Relaxed point defects in I4Cu4AsBi (R3m)

Each is one defect in a periodic cell, named by the atoms that it adds and removes. Nearby atoms may have rearranged, and its site needn't be the most stable one. Unless it was free, the lattice is the bulk crystal's, which may come from another functional.

One interstitial Bi atom (As7Bi8Cu28I28, charge +3), loosely relaxed in r2SCAN+rVV10:
71
Lattice="-8.1379 -7.0476 0 2.0345 -10.5714 0 0 -2.3492 19.0369" pbc="T T T"
I -2.073 -10.565 0.043
I -2.053 -3.566 0.048
I -8.114 -7.048 0.056
Cu -6.113 -12.948 1.212
Cu -2.042 -12.915 1.288
Cu -4.156 -9.388 1.284
Cu -0.011 -9.424 1.291
Cu -2.015 -5.957 1.281
Cu -6.055 -5.847 1.288
Cu -0.03 -2.361 1.293
Cu -4.08 -14.117 2.58
Cu -6.121 -10.595 2.574
Cu -4.079 -7.068 2.601
Cu -0.003 -7.075 2.578
Cu -6.119 -17.628 2.666
Cu -2.049 -10.573 2.662
Cu -2.038 -3.528 2.661
I -6.114 -12.937 3.787
I -2.06 -12.931 3.843
I -4.099 -9.41 3.839
I -6.1 -5.877 3.845
I -2.038 -5.901 3.827
I -0.013 -9.395 3.855
I 0.009 -2.361 3.852
I -2.046 -3.513 6.968
I -6.097 -17.587 7.181
I -4.063 -14.1 7.187
I -6.076 -10.59 7.158
I -2.021 -10.514 7.153
I -4.085 -7.045 7.174
I 0.026 -7.036 7.177
Cu -1.966 -12.892 8.231
Cu -2.026 -5.797 8.232
Cu -0.038 -2.383 8.19
Cu -4.064 -16.438 8.445
Cu -6.085 -12.919 8.439
Cu -4.08 -9.392 8.431
Cu 0.007 -9.375 8.438
Cu -2.032 -3.518 9.543
Cu -6.102 -17.388 9.736
Cu -4.25 -14.206 9.747
Cu -5.98 -10.656 9.725
Cu -2.027 -10.394 9.714
Cu -4.226 -7.134 9.726
Cu 0.183 -7.139 9.74
I -2.116 -12.881 10.813
I -2.025 -5.945 10.81
I 0.05 -2.291 10.788
I -4.071 -9.402 11.049
I -4.048 -16.442 11.092
I -6.111 -12.899 11.084
I -0.008 -9.403 11.082
Bi -2.021 -3.518 12.908
As -2.001 -8.28 14.212
As -6.043 -8.186 14.215
As -6.076 -15.275 14.272
As -4.126 -11.721 14.286
As -1.938 -15.201 14.71
As 0.049 -11.84 14.68
As -0.073 -4.665 14.683
Bi -2.145 -10.55 15.829
Bi -3.998 -7.174 15.821
Bi -0.026 -7.207 15.85
Bi -5.952 -17.559 15.863
Bi -4.186 -13.994 15.877
Bi -6.057 -10.438 15.861
Bi 0.011 -14.078 16.391
I -4.058 -16.446 19.006
I -6.148 -12.931 19.006
I -4.075 -9.413 19.019
I -0.006 -9.445 19

One interstitial Bi atom (As7Bi8Cu28I28, charge +1), relaxed in r2SCAN+rVV10:
71
Lattice="-8.1379 -7.0476 0 2.0345 -10.5714 0 0 -2.3492 19.0369" pbc="T T T"
I -4.054 -14.063 0.048
I -6.168 -10.56 0.037
I -2.121 -10.523 0.08
I -8.063 -7.002 0.096
I -4.08 -7.041 0.107
I -2.047 -3.565 0.119
Cu -6.114 -12.91 1.279
Cu -2.032 -12.886 1.314
Cu -0.002 -9.419 1.286
Cu -1.998 -5.946 1.328
Cu -0.028 -2.327 1.336
Cu -4.196 -9.379 1.355
Cu -6.039 -5.799 1.378
Cu 0.008 -7.06 2.573
Cu -6.08 -17.606 2.682
Cu -4.056 -14.074 2.651
Cu -6.138 -10.58 2.651
Cu -2.057 -10.561 2.663
Cu -4.074 -7.061 2.683
Cu -2.03 -3.536 2.728
I -6.122 -12.933 3.851
I -2.038 -12.908 3.891
I -4.098 -9.411 3.909
I -0.002 -9.388 3.858
I -2.013 -5.898 3.891
I -6.094 -5.848 3.931
I 0.001 -2.33 3.908
I -2.024 -3.53 7.019
I -6.086 -17.612 7.14
I -4.073 -14.099 7.144
I -6.079 -10.614 7.112
I -2.017 -10.542 7.114
I -4.102 -7.058 7.132
I 0.027 -7.083 7.132
Cu -1.985 -12.909 8.249
Cu -2.028 -5.857 8.244
Cu 0.005 -2.393 8.254
Cu -4.072 -16.427 8.423
Cu -6.107 -12.939 8.415
Cu -4.079 -9.409 8.363
Cu 0.019 -9.42 8.422
Cu -2.027 -3.531 9.599
Cu -6.08 -17.529 9.715
Cu -4.191 -14.154 9.722
Cu -6.031 -10.636 9.7
Cu -2.035 -10.482 9.688
Cu -4.172 -7.11 9.708
Cu 0.07 -7.137 9.708
I -2.093 -12.907 10.815
I -2.04 -5.946 10.816
I 0.047 -2.332 10.831
I -4.053 -16.427 11.026
I -6.153 -12.93 11.016
I -4.071 -9.414 10.969
I 0.01 -9.444 11.015
Bi -2.079 -3.553 13.218
As -4.09 -11.778 13.875
As -2.015 -8.246 13.945
As -5.995 -8.138 13.955
As -6.121 -15.274 14.128
As 0.135 -11.827 14.902
As -0.211 -4.635 14.915
As -1.961 -15.155 15.003
Bi -5.802 -10.386 15.55
Bi -2.374 -10.466 15.57
Bi -5.692 -17.52 15.727
Bi -4.349 -13.837 15.702
Bi -3.992 -7.488 15.727
Bi -0.112 -7.32 15.696
Bi -0.004 -14.029 16.628
I 0.011 -9.432 19.017

I in place of one Cu atom (As7Bi7Cu27I29, charge +2), loosely relaxed in r2SCAN+rVV10:
70
Lattice="-8.1379 -7.0476 0 2.0345 -10.5714 0 0 -2.3492 19.0369" pbc="T T T"
Cu -6.243 -6.063 0.605
Cu -0.056 -9.451 0.93
Cu -0.075 -2.453 0.962
Cu -2.041 -12.971 1.126
Cu -6.151 -12.938 1.135
Cu -4.099 -9.5 1.119
Cu -2.055 -5.947 1.097
Cu -6.142 -17.671 2.188
Cu -6.119 -10.638 2.413
Cu -2.085 -10.628 2.4
Cu -3.902 -7.23 2.41
Cu -0.022 -7.049 2.404
Cu -2.084 -3.586 2.395
Cu -4.087 -13.797 2.464
I -6.049 -5.84 3.175
I -0.022 -9.437 3.496
I -0.037 -2.361 3.515
I -6.172 -12.944 3.747
I -2.006 -12.932 3.736
I -4.11 -9.468 3.714
I -2.046 -5.903 3.699
I -5.356 -17.189 5.89
I -6.085 -10.503 7.537
I -2.027 -10.543 7.534
I 0.04 -6.99 7.538
I -2.036 -3.462 7.544
I -4.04 -14.027 7.669
I -3.998 -7.01 7.673
I -6.143 -17.596 8.513
Cu -2.013 -12.858 8.834
Cu -6.093 -12.837 8.815
Cu -4.036 -9.381 8.814
Cu -1.975 -5.795 8.819
Cu -0.261 -9.193 8.888
Cu 0.009 -2.596 8.901
Cu -3.786 -16.254 9.019
Cu -6.112 -10.538 10.173
Cu -2.044 -10.513 10.184
Cu -0.017 -6.985 10.176
Cu -2.027 -3.476 10.187
Cu -4.053 -14.054 10.295
Cu -4.072 -7.003 10.294
I -6.115 -12.879 11.404
I -2.007 -12.847 11.413
I -4.087 -9.38 11.405
I -0.031 -9.328 11.438
I -2.026 -5.809 11.412
I 0.004 -2.344 11.457
I -4.038 -16.386 11.56
As -6.105 -15.286 14.227
As -2.039 -15.316 14.214
As -4.048 -11.777 14.22
As 0.017 -11.77 14.212
As -6.092 -8.253 14.24
As -2.038 -8.247 14.243
As 0.015 -4.739 14.231
Bi -6.114 -17.633 15.687
Bi -4.081 -14.122 15.688
Bi -0.021 -14.126 15.663
Bi -6.103 -10.61 15.689
Bi -2.037 -10.604 15.695
Bi -4.09 -7.07 15.712
Bi -0.022 -7.075 15.713
I -0.154 -2.491 18.632
I -6.126 -12.984 18.844
I -2.111 -13.018 18.829
I -4.054 -9.522 18.836
I -0.016 -9.422 18.84
I -2.129 -5.981 18.832
I -4.126 -16.483 18.904

I in place of one Cu atom (As7Bi7Cu27I29, charge -2), loosely relaxed in r2SCAN+rVV10:
70
Lattice="-8.1379 -7.0476 0 2.0345 -10.5714 0 0 -2.3492 19.0369" pbc="T T T"
Cu -1.901 -13.111 0.928
Cu 0.001 -9.412 0.888
Cu -4.001 -9.342 1.005
Cu -6.028 -5.882 0.952
Cu -7.594 -9.346 1.138
Cu -1.439 -5.876 1.121
I -6.125 -12.886 1.526
Cu -3.941 -14.145 2.099
Cu -6.162 -17.587 2.321
Cu -2.107 -10.404 2.408
Cu -4.399 -7.158 2.501
Cu -2.231 -3.613 2.489
Cu 0.115 -6.497 3.071
Cu -6.409 -10.95 3.157
I -0.061 -9.204 3.477
I -4.248 -16.271 3.612
I -2.214 -12.834 3.565
I -4.275 -9.471 3.634
I -0.191 -2.251 3.633
I -2.287 -5.903 3.688
I -6.497 -12.766 5.004
I -6.142 -17.612 7.338
I -2.014 -3.548 7.338
I -4.088 -14.097 7.418
I -2.077 -10.616 7.352
I -4.099 -7.05 7.356
I -6.106 -10.499 7.636
I -0.116 -7.146 7.644
Cu -4.095 -16.445 8.615
Cu -2.024 -12.981 8.621
Cu -6.15 -12.947 8.72
Cu -0.046 -9.531 8.726
Cu -4.018 -9.356 8.713
Cu -2.14 -5.825 8.703
Cu -0.098 -2.288 8.695
Cu -6.106 -17.641 9.971
Cu -4.093 -14.126 10.002
Cu -2.05 -10.608 9.977
Cu -4.074 -7.058 9.984
Cu -2.029 -3.523 9.984
Cu -6.044 -10.57 10.197
Cu -0.029 -7.128 10.207
I -4.081 -16.469 11.185
I -2.04 -12.949 11.194
I -6.102 -12.962 11.285
I 0.011 -9.503 11.284
I -3.993 -9.375 11.279
I -2.067 -5.857 11.267
I -0.018 -2.361 11.257
As -4.102 -11.809 14.046
As -6.075 -8.16 14.006
As -1.914 -8.27 14.1
As -6.087 -15.286 14.229
As -1.999 -15.272 14.159
As 0.006 -11.798 14.215
As 0.009 -4.705 14.193
Bi -6.066 -10.483 15.535
Bi -4.01 -7.112 15.533
Bi -6.06 -17.662 15.647
Bi -4.051 -14.083 15.647
Bi -2.125 -10.614 15.585
Bi -0.006 -14.133 15.686
Bi 0.004 -7.053 15.701
I -5.899 -12.498 18.415
I -0.217 -9.67 18.352
I -3.696 -16.627 18.46
I -8.076 -9.353 18.801
I -2.036 -13.064 18.878
I -3.842 -9.292 19.024
I -1.685 -5.858 19.009

I in place of one Cu atom (As7Bi7Cu27I29, charge +1, atomic moments summing to 0.7 μB), loosely relaxed in r2SCAN+rVV10:
70
Lattice="-8.1379 -7.0476 0 2.0345 -10.5714 0 0 -2.3492 19.0369" pbc="T T T"
Cu -6.263 -6.014 0.561
Cu -0.066 -9.45 0.974
Cu -0.078 -2.444 1.011
Cu -2.05 -5.929 1.148
Cu -2.042 -12.951 1.183
Cu -6.176 -12.944 1.222
Cu -4.112 -9.487 1.178
Cu 1.974 -10.64 2.216
Cu -3.883 -7.222 2.427
Cu -2.093 -3.591 2.445
Cu -4.096 -13.791 2.496
Cu -6.109 -10.656 2.504
Cu -2.112 -10.621 2.453
Cu -0.035 -7.035 2.498
I -6.055 -5.845 3.15
I -0.034 -9.44 3.544
I -0.045 -2.371 3.564
I -6.161 -12.967 3.837
I -2.018 -12.934 3.794
I -4.117 -9.441 3.779
I -2.061 -5.893 3.763
I -5.329 -17.167 5.865
I -6.064 -10.508 7.469
I -2.009 -10.547 7.479
I 0.056 -7.012 7.495
I -2.029 -3.479 7.472
I -4.032 -14.042 7.615
I -4.005 -6.999 7.614
I -6.117 -17.611 8.49
Cu -1.993 -12.863 8.8
Cu -6.092 -12.843 8.777
Cu -4.031 -9.377 8.778
Cu -0.218 -9.219 8.844
Cu -1.959 -5.807 8.804
Cu 0.018 -2.615 8.823
Cu -3.766 -16.25 8.98
Cu -6.111 -10.556 10.124
Cu -2.014 -10.514 10.145
Cu 0 -7.017 10.149
Cu -2.016 -3.49 10.138
Cu -4.042 -14.078 10.268
Cu -4.074 -7.015 10.265
I -6.105 -12.892 11.348
I -4.081 -9.397 11.347
I -1.991 -12.86 11.367
I -0.017 -9.348 11.398
I -2.01 -5.827 11.375
I 0.014 -2.354 11.38
I -4.038 -16.403 11.511
As -6.122 -15.278 14.202
As -2.048 -15.308 14.19
As -4.057 -11.77 14.204
As 0.006 -11.762 14.207
As -6.106 -8.258 14.216
As -2.039 -8.238 14.225
As 0.008 -4.723 14.218
Bi -6.12 -17.624 15.687
Bi -4.092 -14.119 15.681
Bi -0.031 -14.118 15.676
Bi -6.106 -10.604 15.702
Bi -2.047 -10.591 15.696
Bi -4.106 -7.062 15.708
Bi -0.028 -7.066 15.719
I -0.175 -2.488 18.661
I -4.137 -16.421 18.922
I -6.133 -12.986 18.93
I -2.125 -12.999 18.886
I -4.054 -9.516 18.86
I -0.021 -9.413 18.924
I -2.144 -5.965 18.887

As in place of one I atom (As8Bi7Cu28I27, charge -2), loosely relaxed in r2SCAN+rVV10:
70
Lattice="-8.1379 -7.0476 0 2.0345 -10.5714 0 0 -2.3492 19.0369" pbc="T T T"
I -4.065 -14.052 0.084
I -6.067 -10.649 0.077
I -2.114 -10.612 0.071
I -3.98 -7.114 0.076
I -0.006 -6.995 0.079
I -2.117 -3.586 0.09
Cu -6.327 -6.076 0.185
Cu 0.269 -9.605 0.635
Cu -6.113 -12.967 1.395
Cu -2.047 -12.922 1.398
Cu -4.101 -9.422 1.388
Cu -2.033 -5.893 1.404
Cu -7.964 -7.254 1.695
Cu -4.061 -14.033 2.676
Cu -6.052 -10.65 2.667
Cu -2.147 -10.648 2.677
Cu -4.001 -7.104 2.677
Cu -0.019 -6.964 2.681
Cu -2.105 -3.59 2.679
I 0.049 -9.454 3.435
I -6.205 -5.955 3.442
I -0.013 -2.25 3.44
I -6.106 -12.939 3.988
I -2.043 -12.945 3.993
I -4.085 -9.411 3.98
I -2.049 -5.879 3.999
I -6.101 -17.604 7.298
I -4.054 -14.086 7.32
I -2.026 -10.56 7.324
I -6.1 -10.549 7.318
I -4.067 -7.025 7.32
I 0.014 -7.047 7.322
I -2.018 -3.509 7.32
Cu -4.085 -16.436 8.597
Cu -6.087 -12.901 8.595
Cu -2.019 -12.913 8.617
Cu -4.062 -9.378 8.604
Cu 0.016 -9.398 8.613
Cu -2.015 -5.865 8.599
Cu 0.01 -2.307 8.605
Cu -6.095 -17.597 9.903
Cu -4.052 -14.088 9.913
Cu -6.101 -10.562 9.912
Cu -2.039 -10.568 9.916
Cu -4.062 -7.023 9.909
Cu 0.016 -7.036 9.912
Cu -2.02 -3.511 9.91
I -4.067 -16.43 11.162
I -6.09 -12.906 11.16
I -2.021 -12.909 11.179
I -4.064 -9.373 11.164
I 0.001 -9.386 11.167
I -2.019 -5.858 11.164
I 0.01 -2.329 11.163
As -6.136 -15.269 14.229
As -2.045 -15.285 14.249
As -4.091 -11.705 14.294
As -2.033 -8.212 14.313
As 0.056 -11.755 14.389
As -6.146 -8.254 14.371
As 0.006 -4.631 14.367
Bi -4.089 -14.084 15.712
Bi -2.06 -10.569 15.797
Bi -4.096 -7.013 15.79
Bi -0.013 -7.018 15.768
Bi -6.124 -17.583 15.908
Bi -0.038 -14.09 15.893
Bi -6.147 -10.546 15.93
As 1.932 -12.828 18.291
Cu -0.011 -4.417 19.019

As in place of one I atom (As8Bi7Cu28I27, charge -1, atomic moments summing to 0.7 μB), loosely relaxed in r2SCAN+rVV10:
70
Lattice="-8.1379 -7.0476 0 2.0345 -10.5714 0 0 -2.3492 19.0369" pbc="T T T"
I -0.038 -7.01 0.033
I -2.106 -3.618 0.019
I -6.067 -10.661 0.06
I -1.992 -10.572 0.076
I -4.137 -7.092 0.085
Cu -6.489 -5.941 0.779
Cu 0.405 -9.507 0.918
Cu -6.147 -12.995 1.345
Cu -2.048 -12.921 1.308
Cu -4.075 -9.458 1.33
Cu -2.059 -5.956 1.328
Cu -8.064 -7.486 1.846
Cu -4.09 -14.142 2.583
Cu -2.134 -3.648 2.597
Cu -6.069 -10.7 2.671
Cu -2.139 -10.671 2.664
Cu -3.965 -7.168 2.683
Cu -0.019 -7.075 2.656
I -6.177 -6.009 3.518
I -0.042 -2.386 3.541
I 0.02 -9.506 3.587
I -6.1 -13.02 3.926
I -2.077 -13.017 3.901
I -4.095 -9.47 3.943
I -2.039 -5.926 3.936
I -6.091 -17.584 7.277
I -6.098 -10.552 7.296
I -2.023 -10.553 7.314
I -4.067 -7.023 7.342
I 0.007 -7.031 7.307
I -2.022 -3.503 7.316
I -4.05 -14.079 7.355
Cu -4.072 -16.429 8.615
Cu -6.092 -12.897 8.592
Cu -2.02 -12.893 8.618
Cu -4.065 -9.382 8.594
Cu 0.019 -9.377 8.586
Cu -2.024 -5.849 8.602
Cu 0.012 -2.299 8.564
Cu -6.094 -17.59 9.886
Cu -6.108 -10.556 9.895
Cu -2.03 -10.543 9.916
Cu 0.009 -7.03 9.9
Cu -2.021 -3.483 9.917
Cu -4.049 -14.066 9.975
Cu -4.066 -7.018 9.962
I 0.014 -2.31 11.142
I -4.071 -16.421 11.188
I -6.105 -12.884 11.162
I -2.01 -12.88 11.189
I -4.069 -9.377 11.165
I 0.009 -9.373 11.157
I -2.013 -5.835 11.167
As -6.103 -15.201 14.227
As -4.053 -11.67 14.24
As -2.03 -8.175 14.247
As -2.015 -15.222 14.258
As 0.033 -11.692 14.321
As -6.116 -8.174 14.322
As 0.017 -4.597 14.342
Bi -4.081 -14.041 15.699
Bi -6.104 -17.525 15.822
Bi -0.006 -14.051 15.847
Bi -6.106 -10.518 15.848
Bi -2.059 -10.512 15.762
Bi -4.078 -6.993 15.759
Bi -0.002 -6.986 15.755
As 1.995 -12.791 18.486
I -4.078 -16.381 19.027
Cu -0.016 -4.427 18.957

Cu in place of one I atom (As7Bi7Cu29I27, charge -2), relaxed in r2SCAN+rVV10:
70
Lattice="-8.1379 -7.0476 0 2.0345 -10.5714 0 0 -2.3492 19.0369" pbc="T T T"
I -4.174 -14.228 0.13
I -1.926 -10.638 0.111
I -6.163 -10.476 0.099
I 0.015 -7.196 0.11
I -4.202 -7.004 0.1
I -1.932 -3.456 0.128
Cu 0.794 -9.916 0.411
Cu -6.907 -6.371 0.416
Cu 0.021 -1.461 0.486
Cu -2.084 -13.017 1.319
Cu -6.158 -12.871 1.314
Cu -4.014 -9.399 1.306
Cu -2.033 -5.876 1.308
Cu -6.11 -17.6 2.414
Cu -4.084 -14.054 2.688
Cu -6.081 -10.611 2.671
Cu -2.096 -10.61 2.676
Cu -4.012 -7.078 2.666
Cu -0.02 -6.99 2.675
Cu -2.104 -3.562 2.691
I 0.004 -9.407 3.69
I -6.122 -5.901 3.71
I -0.018 -2.329 3.701
I -6.114 -12.919 3.936
I -2.059 -12.933 3.944
I -4.077 -9.41 3.919
I -2.045 -5.882 3.932
I -6.104 -17.618 7.26
I -4.063 -14.096 7.305
I -6.093 -10.558 7.31
I -2.03 -10.557 7.308
I -4.066 -7.053 7.298
I 0.013 -7.036 7.311
I -2.024 -3.52 7.286
Cu -4.074 -16.46 8.553
Cu -6.084 -12.908 8.598
Cu -2.021 -12.919 8.571
Cu -4.06 -9.388 8.609
Cu 0.028 -9.395 8.561
Cu -2.042 -5.863 8.556
Cu -0.003 -2.328 8.551
Cu -6.084 -17.599 9.861
Cu -4.051 -14.082 9.902
Cu -6.102 -10.577 9.909
Cu -2.014 -10.561 9.903
Cu -4.073 -7.043 9.904
Cu 0.003 -7.038 9.907
Cu -2.035 -3.512 9.891
I -4.07 -16.433 11.128
I -2.021 -12.909 11.147
I 0.019 -9.388 11.141
I -2.037 -5.861 11.135
I 0.003 -2.328 11.126
I -6.094 -12.916 11.164
I -4.062 -9.393 11.169
As -0.033 -4.687 14.221
As -2.19 -15.292 14.26
As -3.93 -11.793 14.341
As -6.101 -8.194 14.272
As -2.029 -8.233 14.304
As -6.093 -15.206 14.362
As 0.044 -11.703 14.356
Bi -6.207 -10.524 15.744
Bi 0.044 -14.072 15.784
Bi -2.011 -10.542 15.846
Bi -4.097 -7.025 15.766
Bi -0.035 -6.989 15.766
Bi -6.067 -17.707 15.887
Bi -4.078 -14.084 15.866
Cu -0.009 -2.457 17.49

Cu in place of one I atom (As7Bi7Cu29I27, charge -1, atomic moments summing to 0.5 μB), loosely relaxed in r2SCAN+rVV10:
70
Lattice="-8.1379 -7.0476 0 2.0345 -10.5714 0 0 -2.3492 19.0369" pbc="T T T"
I -4.171 -14.238 0.102
I -1.921 -10.646 0.082
I -6.174 -10.488 0.086
I 0.034 -7.198 0.077
I -4.198 -7.018 0.065
I -1.942 -3.467 0.095
Cu 0.788 -9.892 0.497
Cu -6.89 -6.378 0.496
Cu 0.007 -1.487 0.565
Cu -2.08 -13.023 1.3
Cu -6.141 -12.881 1.305
Cu -4.021 -9.425 1.29
Cu -2.015 -5.89 1.293
Cu -6.098 -17.611 2.487
Cu -2.122 -10.648 2.647
Cu -3.977 -7.101 2.614
Cu -0.005 -6.966 2.639
Cu -4.068 -14.037 2.675
Cu -6.037 -10.639 2.666
Cu -2.117 -3.59 2.664
I -0.008 -9.407 3.607
I -6.09 -5.902 3.637
I -0.01 -2.353 3.62
I -6.105 -12.934 3.925
I -2.046 -12.939 3.928
I -4.07 -9.41 3.903
I -2.037 -5.896 3.913
I -6.098 -17.602 7.289
I -4.057 -14.086 7.306
I -6.093 -10.555 7.312
I -2.024 -10.545 7.303
I -4.08 -7.033 7.31
I 0.01 -7.029 7.31
I -2.023 -3.509 7.288
Cu -2.019 -12.9 8.549
Cu -2.039 -5.855 8.547
Cu -4.084 -16.431 8.584
Cu -6.086 -12.906 8.586
Cu -4.058 -9.381 8.588
Cu 0.022 -9.38 8.571
Cu -0.004 -2.317 8.551
Cu -6.095 -17.596 9.897
Cu -4.052 -14.066 9.901
Cu -6.107 -10.561 9.907
Cu -2.016 -10.55 9.899
Cu -4.078 -7.029 9.904
Cu -0.001 -7.032 9.904
Cu -2.033 -3.507 9.892
I -2.026 -12.899 11.133
I 0.009 -9.372 11.148
I -2.042 -5.855 11.129
I 0.001 -2.329 11.13
I -4.064 -16.415 11.154
I -6.097 -12.905 11.156
I -4.062 -9.382 11.154
As -6.107 -8.209 14.246
As -0.029 -4.704 14.228
As -0.005 -11.728 14.285
As -2.035 -8.217 14.33
As -2.114 -15.261 14.369
As -6.102 -15.239 14.415
As -4.002 -11.768 14.394
Bi -6.108 -17.752 15.83
Bi 0.087 -14.033 15.795
Bi -6.245 -10.506 15.753
Bi -2.009 -10.55 15.839
Bi -4.114 -7.058 15.795
Bi -0.048 -6.997 15.809
Bi -4.092 -14.084 15.905
Cu -0.002 -2.443 17.606

Cu in place of one As atom (As6Bi7Cu29I28, charge -1, atomic moments summing to 0.7 μB), loosely relaxed in r2SCAN+rVV10:
70
Lattice="-8.1379 -7.0476 0 2.0345 -10.5714 0 0 -2.3492 19.0369" pbc="T T T"
I -2.046 -10.583 0.027
I -0.012 -0.024 0.023
I -2.065 -3.534 0.079
Cu -6.11 -12.93 1.241
Cu -2.048 -12.927 1.308
Cu -4.087 -9.408 1.269
Cu -0.018 -9.418 1.286
Cu -6.119 -5.881 1.267
Cu -2.047 -5.897 1.288
Cu -0.014 -2.366 1.297
Cu -6.122 -17.651 2.592
Cu -4.08 -14.119 2.575
Cu -6.122 -10.584 2.568
Cu -2.046 -10.591 2.6
Cu -4.084 -7.071 2.579
Cu -0.023 -7.075 2.574
Cu -2.065 -3.523 2.655
I -6.125 -12.937 3.828
I -2.081 -12.927 3.895
I -4.09 -9.411 3.854
I -0.011 -9.413 3.871
I -6.117 -5.889 3.851
I -2.053 -5.904 3.864
I -0.001 -2.375 3.882
I -6.099 -17.607 7.237
I -4.073 -14.093 7.221
I -2.023 -10.553 7.247
I -4.076 -7.038 7.233
I 0.013 -7.031 7.221
I -2.026 -3.521 7.213
I -6.095 -10.566 7.251
Cu -4.071 -16.427 8.524
Cu -6.087 -12.914 8.52
Cu -2.027 -12.924 8.488
Cu -4.063 -9.376 8.526
Cu 0.012 -9.368 8.524
Cu -2.028 -5.867 8.497
Cu -0.012 -2.337 8.517
Cu -6.106 -17.597 9.83
Cu -4.07 -14.092 9.821
Cu -6.095 -10.556 9.848
Cu -2.044 -10.562 9.841
Cu -4.069 -7.043 9.835
Cu 0.004 -7.032 9.818
Cu -2.023 -3.518 9.812
I -2.029 -12.917 11.043
I -4.077 -16.432 11.092
I -6.098 -12.929 11.085
I -4.065 -9.387 11.088
I 0.01 -9.368 11.085
I -2.035 -5.86 11.054
I 0.001 -2.338 11.067
As -0.007 -11.656 14.036
As -1.994 -15.279 14.108
As -4.036 -11.826 14.096
As -6.148 -8.24 14.107
As -2.064 -8.201 14.107
As 0.032 -4.732 14.069
Cu -6.224 -15.15 15.032
Bi 0.056 -14.031 15.486
Bi -6.088 -10.626 15.531
Bi -6.131 -17.702 15.636
Bi -2.048 -10.557 15.553
Bi -4.114 -7.061 15.554
Bi -3.935 -14.08 15.675
Bi -0.267 -6.922 15.772
I -4.074 -16.456 19.031
I -6.12 -12.932 19.026
I -4.083 -9.41 19.033
I -0.018 -9.415 19.034

Cu in place of one Bi atom (As7Bi6Cu29I28, charge -1, atomic moments summing to 0.6 μB), loosely relaxed in r2SCAN+rVV10:
70
Lattice="-8.1379 -7.0476 0 2.0345 -10.5714 0 0 -2.3492 19.0369" pbc="T T T"
I -6.117 -10.569 0.017
I -2.05 -10.581 0.023
I 2.031 -10.561 -0.001
I -4.073 -7.052 0.019
I -2.041 -3.538 0.023
Cu -6.099 -12.921 1.274
Cu -2.049 -12.938 1.277
Cu -4.08 -9.399 1.287
Cu -0.006 -9.413 1.283
Cu -6.107 -5.882 1.285
Cu -2.027 -5.892 1.282
Cu -0.02 -2.341 1.284
Cu -6.106 -17.615 2.583
Cu -4.084 -14.119 2.581
Cu -6.112 -10.571 2.594
Cu -2.054 -10.59 2.601
Cu -4.075 -7.061 2.595
Cu -0.003 -7.055 2.577
Cu -2.039 -3.534 2.608
I -6.112 -12.927 3.854
I -2.051 -12.936 3.859
I -4.08 -9.402 3.869
I -0.009 -9.406 3.858
I -6.109 -5.883 3.869
I -2.04 -5.885 3.862
I -0.007 -2.348 3.863
I -2.015 -10.569 7.237
I -6.092 -17.618 7.271
I -4.056 -14.079 7.252
I -6.091 -10.563 7.258
I -4.06 -7.041 7.253
I 0.01 -7.036 7.253
I -2.027 -3.518 7.256
Cu -4.059 -16.427 8.539
Cu -6.087 -12.905 8.539
Cu -2.019 -12.911 8.541
Cu -4.042 -9.388 8.534
Cu 0.006 -9.39 8.536
Cu -2.027 -5.868 8.537
Cu 0.002 -2.345 8.545
Cu -2.044 -10.559 9.844
Cu -6.088 -17.606 9.88
Cu -4.042 -14.084 9.855
Cu -6.096 -10.564 9.863
Cu 0.013 -7.053 9.854
Cu -4.058 -7.047 9.857
Cu -2.018 -3.52 9.86
I -4.048 -16.428 11.102
I -6.094 -12.922 11.099
I -2.013 -12.902 11.106
I -4.058 -9.394 11.095
I 0.001 -9.396 11.097
I -2.024 -5.868 11.101
I 0.01 -2.345 11.107
As -2.028 -15.24 14.234
As -6.053 -8.213 14.175
As -2.036 -8.213 14.215
As -0.01 -4.661 14.249
As -6.136 -15.383 14.282
As -4.124 -11.808 14.261
As 0.056 -11.656 14.297
Cu -6 -17.692 14.773
Bi -4.133 -14.167 15.734
Bi -0.001 -14.008 15.724
Bi -2.058 -10.568 15.692
Bi -6.131 -10.504 15.699
Bi -0.007 -7.082 15.688
Bi -4.108 -7.047 15.681
I -4.088 -16.468 19.033
I 0.011 -9.415 19.031
